Relaxed surfaces of SrO (P21/c)

Miller indices refer to the conventional cell with roughly a = 8.2 Å, b = 8.2 Å, c = 20.7 Å, beta = 94.5°. A slab's termination, or an adsorbate's site, needn't be the most stable one. Unless it was free, the lattice is the bulk crystal's, which may come from another functional.

A (11-1) slab (76 O and 76 Sr atoms), relaxed in r2SCAN:
152
Lattice="11.5512 0 0 -4.6133 21.1167 0 0 0 26.6713" pbc="T T F"
Sr 4.871 14.154 7.768
Sr 4.093 3.594 7.927
O -0.869 14.129 7.931
O 9.905 3.517 8.029
Sr 6.888 6.208 8.109
O 1.175 6.187 8.216
Sr 10.058 1.209 8.393
Sr -0.757 11.861 8.366
O 4.993 11.971 8.441
O 4.273 1.358 8.462
Sr 0.535 3.994 8.773
O 6.229 4.067 8.834
Sr -0.167 19.945 8.91
Sr 5.104 9.606 8.971
Sr -2.806 14.644 9.001
O 3.008 14.585 9.003
O -0.72 9.508 9.113
O 5.528 19.942 9.088
Sr -0.617 7.106 9.408
O 5.248 7.138 9.416
Sr 5.672 17.589 9.425
O 6.226 14.971 9.53
Sr 0.579 15.118 9.456
O -0.013 17.597 9.526
O 0.544 1.521 9.601
Sr 6.39 1.595 9.564
O 8.425 7.048 9.626
Sr 2.756 7.143 9.578
Sr 2.836 12.189 9.57
O 8.704 12.197 9.582
O 2.98 4.173 9.934
Sr 8.721 4.22 9.897
O 3.059 9.734 10.051
Sr 8.769 9.747 10.144
O 1.716 20.312 10.247
Sr -4.023 20.258 10.316
O 0.55 12.377 10.448
Sr 2.85 1.719 10.502
O 8.702 1.753 10.513
Sr 6.389 12.454 10.457
O -1.612 20.336 10.915
O -0.627 4.522 11.025
Sr 0.685 9.867 11.011
O 6.349 9.929 11.016
Sr 5.118 4.542 11.079
Sr 1.73 17.819 11.15
O 7.403 17.804 11.066
Sr 4.014 20.412 11.055
O -1.772 15.205 11.156
Sr 4.038 15.196 11.158
Sr -1.687 17.821 11.185
O 4.146 17.804 11.178
O 1.107 7.369 11.376
Sr 6.805 7.382 11.41
O 5.228 2.134 11.683
Sr 10.969 2.091 11.721
O 4.046 12.622 11.716
Sr -1.651 12.717 11.694
Sr 1.664 4.975 12.04
O 7.456 4.907 12.121
O 1.793 15.448 12.178
Sr 7.555 15.461 12.233
O -1.778 10.23 12.315
Sr 4.027 10.189 12.288
Sr 0.535 20.723 12.356
O 6.373 20.7 12.428
Sr 1.696 12.976 12.729
O 7.45 12.974 12.718
O 1.751 2.191 12.814
Sr 7.542 2.349 12.812
O 0.052 18.206 12.905
Sr 5.806 18.22 12.898
Sr 9.817 5.195 13.09
O 4.007 5.13 13.235
O 1.667 10.468 13.297
Sr 7.401 10.464 13.343
Sr -0.467 15.699 13.328
O 5.266 15.695 13.374
O 2.926 21.033 13.437
Sr -2.883 20.968 13.581
Sr 1.128 7.942 13.773
O 6.881 7.957 13.766
Sr 4.004 2.697 13.859
O 9.796 2.855 13.858
Sr 5.237 13.187 13.943
O -0.517 13.189 13.953
O 0.561 5.462 14.244
Sr 6.399 5.44 14.315
Sr -0.622 10.701 14.438
O -2.84 15.933 14.356
Sr 2.907 15.974 14.383
O 5.14 10.715 14.494
O 4.091 0.139 14.551
Sr 9.883 0.071 14.631
Sr 0.578 2.955 14.95
O 6.319 2.912 14.989
Sr 8.584 13.446 14.978
O 2.888 13.541 14.955
Sr 0.128 18.781 15.262
O 5.827 18.794 15.295
Sr 5.203 8.344 15.522
Sr 8.62 8.342 15.486
O 2.787 8.359 15.493
Sr 2.896 10.967 15.513
O 8.706 10.958 15.516
O 0.623 0.524 15.646
Sr 6.429 0.504 15.592
Sr 2.92 5.751 15.616
O -0.47 8.359 15.605
O 0.584 16.233 15.655
Sr 6.249 16.296 15.66
O 8.545 5.827 15.757
O 2.845 3.293 16.158
Sr 8.697 3.327 16.169
Sr 0.544 13.709 16.214
O 6.384 13.786 16.224
Sr -0.595 5.905 16.356
O 5.217 5.851 16.425
Sr -1.835 16.416 16.527
O 3.874 16.429 16.62
O 8.567 0.873 16.737
Sr 2.825 0.826 16.775
O -1.492 19.115 17.045
O -0.549 3.525 17.07
Sr 5.157 3.451 17.107
O 6.946 8.566 17.145
O 0.707 11.192 17.141
O -1.771 13.965 17.089
Sr 4.097 13.974 17.101
Sr 4.177 19.019 17.094
Sr 1.261 8.574 17.246
Sr 6.354 11.045 17.215
O 1.685 19.025 17.256
Sr -4.001 19.057 17.263
O 1.405 6.221 17.583
O 7.653 16.655 17.559
Sr -1.812 11.518 17.671
O 3.925 11.578 17.668
Sr 1.829 16.557 17.7
O 5.317 0.979 17.837
Sr 7.1 6.218 17.761
Sr 11.012 1.053 17.899
O 7.274 3.688 18.209
O 1.941 14.191 18.23
Sr 1.488 3.837 18.278
Sr 7.69 14.302 18.306
O 5.758 19.976 18.455
O 1.641 1.529 18.642
Sr 0.045 19.955 18.562
Sr 7.453 1.452 18.744
O 7.802 12.034 18.74
Sr 2.062 12.009 18.903

A (010) slab (76 O and 76 Sr atoms), relaxed in r2SCAN with the first 64 atoms held:
152
Lattice="8.1688 0 0 1.6453 20.6068 0 0 0 30.9196" pbc="T T F"
O 1.27 5.136 12.235
Sr 3.671 5.15 12.207
Sr 4.084 0 12.609
O 4.071 2.552 12.568
Sr 0.833 7.74 12.56
O 0.823 10.303 12.609
Sr 8.981 12.867 12.658
O 5.744 18.054 12.651
Sr 6.143 15.457 13.011
O 8.544 15.47 12.983
O 6.543 0.092 13.416
Sr 6.535 2.577 13.427
O 6.543 7.778 13.435
Sr 6.535 10.284 13.417
O 6.5 12.862 13.419
Sr 8.231 18.05 13.414
Sr 4.141 12.869 14.25
Sr 0.821 0 14.259
O 0.822 2.553 14.282
Sr 4.081 7.74 14.291
O 4.088 10.305 14.26
O 2.414 18.055 14.25
Sr 1.233 5.151 14.639
O 3.636 5.154 14.612
Sr 2.056 15.455 14.663
O 4.459 15.457 14.69
O 3.265 0.001 15.042
Sr 1.644 10.303 15.043
O 1.645 12.857 15.021
Sr 4.904 18.043 15.012
Sr 3.318 2.565 15.052
O 1.592 7.751 15.052
O 5.678 2.559 15.883
Sr 7.408 7.746 15.888
O 7.366 10.395 15.886
Sr 7.357 12.88 15.875
O 7.366 18.081 15.867
Sr 7.358 20.588 15.885
Sr 5.32 5.154 16.291
O 7.722 5.167 16.319
Sr 8.158 2.563 16.644
O 0 0 16.693
O 4.921 7.751 16.652
Sr 4.907 10.303 16.693
O 4.893 12.856 16.734
Sr 1.656 18.044 16.742
O 2.092 15.44 17.067
Sr 4.494 15.453 17.095
Sr 2.456 0.019 17.501
O 2.448 2.525 17.519
Sr 2.457 7.727 17.51
O 2.448 10.211 17.5
Sr 2.406 12.861 17.497
O 4.136 18.048 17.502
O 4.904 -0.001 18.344
Sr 8.17 10.304 18.342
O 8.222 12.855 18.334
Sr 6.496 18.042 18.333
Sr 4.91 2.564 18.374
O 8.169 7.75 18.365
O 5.355 5.149 18.695
Sr 7.758 5.152 18.722
Sr 8.581 15.455 18.747
O 6.178 15.453 18.774
Sr 5.914 0.026 7.806
Sr 7.294 7.789 7.9
O 7.183 10.36 7.914
Sr 7.195 12.676 7.88
O 5.874 2.548 7.965
Sr 5.376 4.929 8.012
O 7.569 18.26 8.03
O 7.634 5.357 8.099
Sr 8.252 2.599 8.456
O 4.957 7.756 8.515
O 0.013 0.041 8.593
Sr 4.846 10.265 8.583
O 4.965 12.874 8.589
Sr 1.661 17.977 8.579
Sr 4.535 15.74 8.795
O 2.251 15.306 8.992
Sr 2.361 0.002 9.406
Sr 2.562 12.908 9.446
O 2.326 2.442 9.545
Sr 2.606 7.731 9.492
O 2.541 10.144 9.495
O 4.055 18.061 9.46
O 4.878 0.017 10.12
Sr 8.263 10.297 10.143
O 8.25 12.851 10.059
Sr 6.477 18.116 10.124
Sr 4.811 2.539 10.15
O 8.22 7.758 10.155
O 5.317 5.178 10.42
Sr 7.749 5.091 10.502
Sr 8.568 15.51 10.524
O 6.101 15.415 10.559
O 9.024 18.025 10.949
Sr 7.344 0.015 10.965
O 7.402 2.578 10.977
Sr 5.717 7.715 10.999
O 5.717 10.29 10.956
Sr 5.73 12.904 10.952
Sr 1.568 2.552 11.837
O 3.335 7.728 11.799
O 3.271 12.811 11.793
Sr 3.276 17.995 11.805
O 3.269 20.501 11.811
Sr 3.304 10.32 11.852
Sr 7.367 0.012 19.071
O 7.421 2.566 19.139
Sr 5.652 7.731 19.105
O 5.726 10.297 19.103
Sr 5.73 12.865 19.05
O 8.99 18.047 19.094
Sr 3.251 10.298 19.942
O 3.281 12.792 19.903
Sr 3.309 18.021 19.935
Sr 1.627 2.577 19.952
O 3.306 7.71 19.961
O 3.264 20.51 19.958
Sr 3.657 5.199 20.429
O 1.228 5.128 20.513
O 4.112 2.536 20.794
Sr 0.733 7.78 20.794
O 8.963 10.333 20.901
Sr 8.906 12.878 20.94
Sr 5.793 20.581 20.881
O 5.776 18.023 20.974
Sr 6.141 15.38 21.235
O 8.577 15.592 21.244
O 6.622 0.144 21.413
Sr 6.67 2.561 21.447
O 6.416 7.851 21.398
O 6.436 12.847 21.363
Sr 8.319 18.085 21.413
Sr 6.441 10.29 21.495
O 4.073 10.27 22.34
Sr 4.162 12.858 22.295
O 2.387 18.109 22.338
Sr 0.763 0.032 22.386
O 0.845 2.567 22.413
Sr 4.158 7.7 22.476
O 3.528 4.979 22.833
O 4.332 15.534 22.805
Sr 1.275 5.392 22.917
O 1.782 7.815 22.988
O 1.906 12.905 23.04
Sr 2.012 15.391 23.01
Sr 3.179 2.514 23.062
Sr 1.84 10.305 23.149
Sr 4.601 18.018 23.119
O 4.702 20.588 23.05

A (130) slab (152 O and 152 Sr atoms), relaxed in r2SCAN with the first 138 atoms held:
304
Lattice="20.6724 0 0 -1.9504 25.7577 0 0 0 25.3515" pbc="T T F"
Sr 4.453 7.848 10.708
Sr 14.789 7.856 10.685
O 3.477 20.755 10.746
O 13.813 20.78 10.671
O 17.67 4.136 10.753
Sr 20.237 4.363 10.831
Sr 16.697 17.004 10.755
O 19.334 17.245 10.833
O 2.062 4.566 10.88
Sr 1.138 17.444 10.888
Sr 15.112 3.473 10.962
Sr 7.248 4.948 11.016
O 7.075 7.543 10.983
Sr 6.865 10.146 11.04
O 6.684 12.641 10.998
O 14.151 16.377 10.999
O 6.324 17.831 11.009
Sr 6.09 20.427 10.975
O 5.903 23.023 11.04
Sr 5.711 25.512 10.99
Sr 12.775 0.185 11.148
O 7.468 2.348 11.053
Sr 10.011 2.567 11.082
O 12.554 2.785 11.112
O 9.724 5.14 11.092
Sr 9.621 7.727 11.068
O 12.169 7.868 11.125
O 9.425 10.286 11.098
Sr 9.25 12.868 11.073
Sr 6.482 15.226 11.061
O 9.036 15.445 11.082
Sr 11.59 15.665 11.104
Sr 8.822 18.022 11.092
O 8.647 20.605 11.066
Sr 11.207 20.745 11.124
Sr 8.451 23.164 11.096
O 8.348 25.751 11.073
Sr 4.91 1.66 11.203
Sr 12.361 5.379 11.174
Sr 11.982 10.464 11.19
O 11.748 13.06 11.155
O 3.921 14.514 11.165
O 11.388 18.25 11.166
O 10.997 23.348 11.182
O 17.96 0.567 11.285
Sr 20.458 0.77 11.333
Sr 16.934 13.447 11.276
O 19.41 13.646 11.331
O 2.352 0.997 11.411
O 14.595 10.136 11.419
Sr 1.375 13.886 11.409
O 4.259 10.111 11.493
Sr 3.283 23.034 11.48
Sr 13.619 23.042 11.456
O 14.907 5.734 11.747
Sr 13.946 18.655 11.731
Sr 17.201 9.892 11.801
O 19.761 10.038 11.839
O 16.239 22.769 11.801
Sr 18.787 22.915 11.84
Sr 1.646 10.235 11.873
O 0.66 23.114 11.883
Sr 17.468 6.24 12.259
O 16.504 19.114 12.265
O 20.022 6.428 12.373
Sr 19.047 19.307 12.373
Sr 1.904 6.616 12.488
O 0.918 19.499 12.481
Sr 17.726 2.62 12.873
O 20.283 2.818 12.907
Sr 2.171 2.964 12.945
O 16.761 15.5 12.864
Sr 19.307 15.699 12.906
O 1.182 15.845 12.946
O 4.465 7.122 13
Sr 3.475 19.959 13.015
O 4.777 2.72 13.328
O 15.113 2.745 13.253
O 17.02 11.859 13.335
Sr 3.803 15.571 13.29
Sr 14.139 15.579 13.267
Sr 16.047 24.727 13.337
Sr 19.587 12.086 13.413
O 18.684 24.968 13.415
Sr 14.462 11.196 13.544
O 1.412 12.288 13.462
Sr 0.488 25.167 13.47
Sr 7.39 2.392 13.557
O 9.947 2.57 13.648
O 7.203 4.988 13.622
Sr 7.011 7.477 13.572
O 6.818 10.07 13.635
Sr 6.597 12.67 13.598
O 6.425 15.266 13.565
Sr 6.215 17.869 13.622
O 6.033 20.363 13.58
Sr 5.832 22.949 13.643
O 13.501 24.1 13.581
O 5.674 25.554 13.591
O 12.688 0.215 13.748
Sr 12.507 2.71 13.706
Sr 9.751 5.129 13.678
O 9.648 7.716 13.655
Sr 12.125 7.908 13.73
Sr 9.361 10.289 13.664
O 11.904 10.508 13.694
O 9.074 12.863 13.674
Sr 8.971 15.45 13.65
O 11.519 15.591 13.706
O 8.775 18.009 13.68
Sr 8.6 20.591 13.654
O 11.098 20.782 13.737
O 3.271 22.237 13.747
O 8.386 23.168 13.664
Sr 10.94 23.387 13.686
Sr 8.171 25.745 13.674
O 12.297 5.313 13.764
Sr 4.26 9.382 13.785
Sr 11.711 13.102 13.756
Sr 11.332 18.187 13.771
O 17.31 8.29 13.866
Sr 19.808 8.493 13.915
Sr 16.283 21.169 13.858
O 18.76 21.368 13.913
Sr 14.919 5.007 14.038
O 1.702 8.719 13.993
O 13.945 17.859 14
Sr 0.725 21.609 13.991
Sr 4.583 4.999 14.062
O 3.609 17.834 14.075
Sr 15.247 0.62 14.313
O 14.257 13.456 14.328
O 17.54 4.734 14.382
Sr 20.087 4.88 14.422
Sr 16.551 17.614 14.383
O 19.111 17.761 14.421
O 1.961 5.079 14.464
Sr 0.996 17.958 14.455
Sr 20.548 0.359 7.818
Sr 5.214 4.648 7.785
Sr 17.017 13.155 7.813
O 18.009 0.239 7.87
O 19.544 13.236 7.919
Sr 1.447 13.285 7.908
Sr 15.373 0.192 7.958
O 2.45 0.489 8.016
Sr 4.934 0.176 8.073
O 3.978 13.048 8.147
O 14.462 13.201 8.194
O 4.115 17.659 8.227
Sr 17.386 9.193 8.293
Sr 6.671 12.764 8.348
O 14.985 8.639 8.411
Sr 13.95 21.508 8.361
O 16.326 22.133 8.409
Sr 18.837 22.353 8.351
O 5.765 25.641 8.418
Sr 10.323 0.027 8.488
O 7.376 4.947 8.495
Sr 9.93 5.168 8.537
Sr 7.244 7.692 8.487
O 9.694 7.728 8.547
Sr 12.277 7.936 8.496
O -0.7 9.493 8.459
Sr 1.603 9.688 8.48
Sr 9.095 15.438 8.543
Sr 6.382 17.855 8.521
Sr 3.141 19.632 8.509
O 6.325 20.559 8.535
Sr 8.751 20.595 8.497
Sr 6.073 22.969 8.546
O 12.821 0.157 8.594
Sr 7.642 2.35 8.6
O 10.097 2.559 8.602
Sr 12.73 2.82 8.622
O 4.204 6.524 8.571
O 7.095 10.093 8.612
Sr 9.52 10.389 8.56
O 9.318 12.927 8.559
Sr 11.893 13.087 8.621
O 6.668 15.269 8.628
O 9.082 18.066 8.617
O 11.326 20.85 8.555
O 0.498 22.563 8.584
O 8.472 23.229 8.625
O 11.797 15.703 8.66
Sr 11.423 18.217 8.687
Sr 11.03 23.386 8.727
O 4.962 2.488 8.77
O 12.307 5.34 8.75
O 12.027 10.506 8.751
Sr 3.853 15.418 8.828
Sr 14.437 15.477 8.796
O 15.336 2.358 8.852
Sr 17.679 5.669 8.92
Sr 19.154 18.788 8.901
O 19.972 5.903 8.99
Sr 1.858 6.073 8.997
O 16.795 18.563 9.01
O 13.499 23.767 9.046
Sr 14.508 10.921 9.054
O 0.895 18.979 9.096
Sr 17.853 2.038 9.33
O 20.468 2.199 9.336
Sr 2.258 2.395 9.346
O 16.923 14.915 9.324
O 1.275 15.137 9.314
Sr 19.464 15.156 9.317
O 17.109 11.286 9.428
Sr 16.098 24.226 9.521
O 18.656 24.471 9.648
Sr 19.63 11.593 9.708
O 1.516 11.654 9.774
Sr 0.546 24.56 9.799
O 17.426 7.696 10.223
O 1.828 8.075 10.289
Sr 16.422 20.586 10.266
O 18.957 20.843 10.302
O 3.17 25.203 10.314
Sr 19.937 7.977 10.359
Sr 4.136 12.268 10.392
Sr 0.841 21.006 10.361
O 17.838 1.154 14.921
Sr 16.866 14.034 14.898
Sr 20.408 1.277 15.019
O 19.44 14.158 15.068
O 2.266 1.497 15.242
Sr 1.333 14.313 15.17
Sr 17.001 10.386 15.611
O 19.531 10.538 15.625
Sr 18.575 23.385 15.596
Sr 4.895 1.951 15.685
O 3.966 14.885 15.71
O 16.045 23.291 15.708
Sr 17.287 6.813 15.777
O 19.873 6.964 15.83
Sr 1.57 10.638 15.756
O 4.217 10.605 15.822
O 16.32 19.714 15.791
Sr 18.818 19.755 15.825
Sr 3.172 23.205 15.93
Sr 13.372 23.311 15.941
O 0.522 23.41 15.866
O 7.37 2.309 15.988
Sr 1.718 7.277 15.985
O 7.088 7.479 15.984
O 14.325 10.487 15.958
Sr 6.427 15.224 16.018
O 0.605 20.191 15.977
O 12.31 2.698 16.121
O 14.814 6.102 16.148
Sr 6.645 10.059 16.125
O 9.288 10.312 16.139
O 9.01 15.476 16.128
Sr 6.097 20.364 16.068
O 5.672 22.915 16.106
O 10.821 23.314 16.128
Sr 5.619 25.605 16.141
Sr 9.888 2.6 16.19
Sr 17.733 3.227 16.226
O 9.662 5.124 16.186
Sr 9.494 7.709 16.217
O 12.033 7.939 16.247
Sr 11.81 10.455 16.156
O 6.62 12.775 16.169
Sr 11.39 15.577 16.187
O 16.909 16.118 16.153
O 6.202 17.846 16.204
Sr 8.744 18 16.244
O 11.353 18.179 16.236
Sr 13.95 18.778 16.2
O 8.473 20.57 16.152
Sr 8.362 23.185 16.205
O 8.139 25.687 16.188
O 20.036 3.322 16.276
O 4.369 4.173 16.325
Sr 7.128 4.994 16.254
Sr 12.332 5.312 16.265
Sr 9.085 12.798 16.258
O 11.666 13.069 16.321
O 1.107 16.523 16.323
Sr 11.099 20.789 16.253
Sr 12.641 0.225 16.381
Sr 2.002 3.697 16.407
Sr 19.252 16.202 16.376
Sr 3.474 17.062 16.394
O 2.928 25.43 16.537
Sr 14.442 12.742 16.647
O 13.499 25.604 16.593
O 16.913 12.499 16.744
Sr 4.004 12.69 16.785
O 13.601 21.033 16.817
Sr 15.949 25.43 16.845
O 18.556 25.423 16.822
Sr 19.481 12.542 16.925
O 1.362 12.711 16.889
Sr 0.395 25.543 16.947
Sr 14.512 8.275 17.036
O 16.967 8.587 17.235
Sr 16.051 21.429 17.319
O 1.126 8.913 17.371
O 18.567 21.599 17.367
Sr 19.539 8.75 17.451
Sr 0.152 21.704 17.584
